Relaxed structures from a DFT study of one In atom on free-standing monolayer 1H-MoS2 with a 21.8° tilt boundary of pentagons and heptagons, with Mo-Mo bonds

They can include metastable forms and reference structures, such as a clean host or a free molecule. Learned potentials proposed many of the starting structures, and made any amorphous part.

A slab (InMo40S80, net moment 1 μB), relaxed in r2SCAN+rVV10:
121
Lattice="16.932 0 0 0 20.971 0 0 0 17" pbc="T T F"
S 4.823 9.433 6.103
S 13.262 9.447 6.07
S 4.825 11.531 6.101
S 13.263 11.521 6.067
S 2.393 13.547 6.149
S 10.839 13.545 6.146
S 3.602 1.433 6.201
S 12.134 1.44 6.168
S 0.543 2.312 6.212
S 9.014 2.266 6.192
S 6.091 3.288 6.241
S 14.562 3.35 6.23
S 2.994 4.412 6.221
S 11.458 4.419 6.216
S 8.442 5.457 6.2
S 16.91 5.488 6.2
S 5.454 6.447 6.194
S 13.916 6.517 6.204
S 2.391 7.421 6.154
S 10.837 7.425 6.151
S 7.87 8.702 6.231
S 16.347 8.695 6.211
S 1.891 10.484 6.174
S 10.355 10.485 6.161
S 7.874 12.27 6.226
S 16.348 12.274 6.208
S 5.456 14.52 6.188
S 13.918 14.453 6.198
S 8.443 15.515 6.192
S 16.912 15.482 6.193
S 2.996 16.559 6.214
S 11.46 16.553 6.209
S 14.564 17.622 6.225
S 6.092 17.684 6.235
S 0.544 18.66 6.207
S 9.014 18.707 6.187
S 3.603 19.539 6.198
S 12.135 19.535 6.164
S 6.558 0.001 6.274
S 15.113 0.002 6.304
Mo 0.601 7.223 7.748
Mo 9.059 7.202 7.747
Mo 6.077 8.18 7.744
Mo 14.581 8.265 7.743
Mo 3.002 9.069 7.74
Mo 11.455 9.075 7.741
Mo 0.107 10.486 7.737
Mo 8.615 10.489 7.739
Mo 3.004 11.901 7.738
Mo 11.456 11.896 7.738
Mo 14.582 12.706 7.738
Mo 6.081 12.786 7.739
Mo 0.602 13.748 7.742
Mo 9.061 13.771 7.741
Mo 3.621 14.849 7.75
Mo 12.076 14.83 7.745
Mo 4.659 0 7.805
Mo 13.173 0 7.781
Mo 1.882 1.185 7.815
Mo 10.415 1.156 7.774
Mo 7.254 1.815 7.776
Mo 15.717 1.895 7.784
Mo 4.261 3.096 7.783
Mo 12.741 3.112 7.768
Mo 1.161 4.118 7.772
Mo 9.626 4.075 7.761
Mo 6.668 5.07 7.759
Mo 15.126 5.129 7.759
Mo 3.619 6.121 7.757
Mo 12.074 6.142 7.752
Mo 15.128 15.842 7.752
Mo 6.669 15.901 7.752
Mo 1.163 16.852 7.765
Mo 9.627 16.897 7.755
Mo 4.263 17.875 7.777
Mo 12.743 17.859 7.762
Mo 15.719 19.076 7.779
Mo 7.255 19.156 7.772
Mo 1.883 19.786 7.812
Mo 10.415 19.815 7.77
S 6.589 -0.002 9.293
S 15.115 -0.002 9.27
S 9.018 2.281 9.349
S 6.107 3.308 9.303
S 14.55 3.372 9.311
S 2.994 4.441 9.319
S 11.456 4.434 9.305
S 8.444 5.472 9.311
S 16.904 5.515 9.316
S 5.457 6.463 9.312
S 13.914 6.531 9.297
S 2.389 7.438 9.341
S 10.837 7.436 9.341
S 7.87 8.711 9.254
S 16.345 8.707 9.272
S 1.89 10.487 9.3
S 10.355 10.488 9.315
S 7.873 12.266 9.252
S 16.346 12.267 9.268
S 2.391 13.533 9.336
S 10.839 13.538 9.335
S 13.915 14.441 9.291
S 5.459 14.506 9.304
S 8.446 15.501 9.305
S 16.906 15.456 9.31
S 2.996 16.529 9.312
S 11.457 16.537 9.298
S 14.551 17.598 9.305
S 6.107 17.661 9.297
S 9.019 18.689 9.345
S 12.13 1.448 9.382
S 3.636 1.462 9.405
S 0.516 2.371 9.373
S 4.82 9.437 9.378
S 13.26 9.45 9.411
S 4.824 11.533 9.376
S 13.262 11.523 9.409
S 0.517 18.598 9.368
S 3.637 19.506 9.402
S 12.13 19.52 9.379
In 1.314 20.968 10.933

A slab (InMo40S80, net moment 1 μB), relaxed in r2SCAN+rVV10:
121
Lattice="16.932 0 0 0 20.971 0 0 0 17" pbc="T T F"
S 4.821 9.434 5.845
S 13.265 9.448 5.814
S 4.822 11.533 5.849
S 13.268 11.521 5.82
S 3.615 1.444 5.889
S 12.14 1.441 5.886
S 0.537 2.326 5.902
S 9.026 2.278 5.916
S 14.566 3.366 5.949
S 2.997 4.416 5.939
S 11.463 4.428 5.945
S 8.442 5.47 5.928
S 16.916 5.491 5.931
S 5.455 6.454 5.925
S 13.922 6.523 5.941
S 2.393 7.426 5.89
S 10.839 7.431 5.891
S 1.893 10.487 5.923
S 10.357 10.489 5.909
S 2.392 13.546 5.899
S 10.841 13.546 5.896
S 5.45 14.516 5.932
S 8.437 15.506 5.932
S 16.917 15.485 5.946
S 0.54 18.651 5.927
S 9.019 18.697 5.92
S 3.608 19.533 5.896
S 12.134 19.528 5.891
S 6.571 0.001 5.98
S 15.129 0.002 6.037
S 6.104 3.293 5.955
S 7.869 8.71 5.971
S 16.352 8.697 5.958
S 7.87 12.269 5.971
S 16.354 12.277 5.964
S 13.925 14.451 5.95
S 11.458 16.548 5.954
S 2.99 16.556 5.952
S 14.564 17.612 5.972
S 6.094 17.68 5.96
Mo 4.661 0.002 7.494
Mo 1.877 1.173 7.492
Mo 10.426 1.167 7.493
Mo 7.255 1.813 7.489
Mo 15.737 1.923 7.495
Mo 4.269 3.088 7.488
Mo 12.75 3.117 7.491
Mo 1.164 4.099 7.49
Mo 9.63 4.091 7.487
Mo 6.666 5.071 7.485
Mo 15.135 5.131 7.49
Mo 3.62 6.119 7.485
Mo 12.079 6.144 7.486
Mo 0.61 7.217 7.487
Mo 9.055 7.207 7.484
Mo 6.077 8.181 7.483
Mo 14.585 8.263 7.486
Mo 3.002 9.068 7.485
Mo 11.457 9.077 7.484
Mo 0.113 10.486 7.488
Mo 8.613 10.491 7.484
Mo 3.004 11.901 7.489
Mo 11.459 11.898 7.487
Mo 14.586 12.705 7.492
Mo 6.078 12.786 7.486
Mo 0.61 13.753 7.499
Mo 9.054 13.769 7.487
Mo 12.079 14.832 7.493
Mo 3.618 14.852 7.495
Mo 15.138 15.836 7.504
Mo 6.661 15.902 7.49
Mo 1.162 16.871 7.509
Mo 9.622 16.884 7.493
Mo 4.262 17.885 7.496
Mo 12.736 17.862 7.504
Mo 15.735 19.069 7.511
Mo 7.248 19.161 7.492
Mo 1.881 19.816 7.506
Mo 10.419 19.808 7.498
Mo 13.169 20.968 7.5
S 6.575 0.003 9.002
S 15.122 0.014 8.971
S 6.104 3.297 9.019
S 14.562 3.375 9.035
S 3.001 4.42 9.035
S 11.461 4.433 9.031
S 8.441 5.473 9.042
S 16.917 5.495 9.046
S 5.456 6.456 9.043
S 13.919 6.526 9.034
S 7.868 8.71 8.996
S 16.351 8.697 9.015
S 7.87 12.265 8.999
S 16.352 12.267 9.021
S 13.917 14.439 9.042
S 5.456 14.511 9.048
S 8.435 15.5 9.047
S 3.004 16.549 9.048
S 11.448 16.54 9.038
S 14.542 17.595 9.047
S 6.098 17.676 9.024
S 3.617 1.449 9.091
S 12.132 1.451 9.103
S 0.544 2.334 9.083
S 9.023 2.283 9.062
S 2.396 7.427 9.08
S 10.837 7.433 9.077
S 4.822 9.432 9.122
S 1.894 10.482 9.051
S 10.355 10.487 9.06
S 4.826 11.53 9.124
S 2.398 13.538 9.089
S 10.836 13.54 9.081
S 16.918 15.468 9.063
S 0.558 18.654 9.105
S 9.013 18.692 9.067
S 3.625 19.534 9.098
S 12.121 19.533 9.116
S 13.262 9.444 9.157
S 13.263 11.516 9.157
In 15.545 19.293 11.186

A slab (InMo40S80, net moment 1 μB), relaxed in r2SCAN+rVV10:
121
Lattice="16.932 0 0 0 20.971 0 0 0 17" pbc="T T F"
S 4.785 9.448 6.071
S 13.236 9.448 6.069
S 4.785 11.523 6.071
S 13.236 11.522 6.069
S 3.61 1.436 6.208
S 12.134 1.435 6.175
S 0.55 2.317 6.217
S 9.018 2.272 6.205
S 6.095 3.306 6.245
S 14.562 3.347 6.23
S 3.002 4.422 6.225
S 11.457 4.417 6.22
S 8.438 5.464 6.197
S 16.905 5.489 6.198
S 5.454 6.496 6.209
S 13.908 6.512 6.205
S 2.375 7.428 6.152
S 10.83 7.423 6.151
S 7.86 8.685 6.213
S 16.321 8.695 6.209
S 1.858 10.485 6.178
S 10.314 10.485 6.179
S 7.86 12.286 6.213
S 16.321 12.275 6.209
S 2.376 13.543 6.152
S 10.83 13.547 6.151
S 5.454 14.475 6.208
S 13.908 14.459 6.204
S 8.438 15.507 6.196
S 16.905 15.481 6.198
S 3.002 16.549 6.225
S 11.457 16.554 6.219
S 14.562 17.623 6.23
S 6.095 17.665 6.245
S 0.55 18.654 6.217
S 9.018 18.698 6.205
S 3.61 19.535 6.208
S 12.134 19.535 6.175
S 6.565 0 6.287
S 15.118 0 6.314
Mo 0.585 7.228 7.747
Mo 9.048 7.207 7.748
Mo 6.101 8.252 7.744
Mo 14.558 8.264 7.742
Mo 2.981 9.076 7.74
Mo 11.434 9.073 7.741
Mo 0.076 10.485 7.737
Mo 8.538 10.485 7.741
Mo 2.981 11.895 7.74
Mo 11.434 11.897 7.741
Mo 6.101 12.719 7.744
Mo 14.558 12.707 7.742
Mo 0.585 13.742 7.746
Mo 9.048 13.763 7.748
Mo 4.665 0 7.813
Mo 13.176 0 7.792
Mo 1.889 1.187 7.819
Mo 10.425 1.165 7.784
Mo 7.251 1.825 7.783
Mo 15.722 1.9 7.787
Mo 4.268 3.108 7.787
Mo 12.743 3.116 7.773
Mo 1.165 4.13 7.773
Mo 9.624 4.094 7.766
Mo 6.667 5.098 7.761
Mo 15.125 5.127 7.759
Mo 3.613 6.143 7.756
Mo 12.067 6.141 7.752
Mo 3.613 14.827 7.756
Mo 12.067 14.83 7.752
Mo 15.126 15.844 7.759
Mo 6.668 15.873 7.761
Mo 1.165 16.841 7.772
Mo 9.624 16.876 7.765
Mo 4.268 17.863 7.787
Mo 12.743 17.855 7.773
Mo 7.251 19.145 7.783
Mo 15.722 19.071 7.787
Mo 1.889 19.783 7.819
Mo 10.425 19.805 7.784
S 6.594 0 9.299
S 15.125 0 9.276
S 6.109 3.33 9.308
S 14.553 3.373 9.316
S 11.456 4.436 9.308
S 3.001 4.454 9.318
S 8.439 5.482 9.318
S 16.9 5.519 9.317
S 5.455 6.512 9.298
S 13.907 6.527 9.296
S 2.372 7.445 9.341
S 10.83 7.436 9.342
S 7.858 8.693 9.274
S 16.319 8.706 9.272
S 1.856 10.485 9.297
S 10.314 10.485 9.3
S 7.859 12.278 9.274
S 16.319 12.265 9.272
S 2.372 13.526 9.341
S 10.83 13.535 9.342
S 13.907 14.443 9.296
S 5.456 14.459 9.298
S 8.44 15.489 9.318
S 16.9 15.452 9.317
S 3.001 16.516 9.318
S 11.456 16.535 9.307
S 6.109 17.64 9.308
S 14.553 17.598 9.316
S 12.131 1.449 9.392
S 3.641 1.468 9.409
S 9.021 2.293 9.35
S 0.523 2.38 9.372
S 4.781 9.449 9.412
S 13.235 9.449 9.412
S 4.782 11.522 9.411
S 13.236 11.522 9.412
S 0.523 18.59 9.372
S 9.021 18.678 9.35
S 3.641 19.503 9.409
S 12.131 19.522 9.392
In 1.279 0 10.932
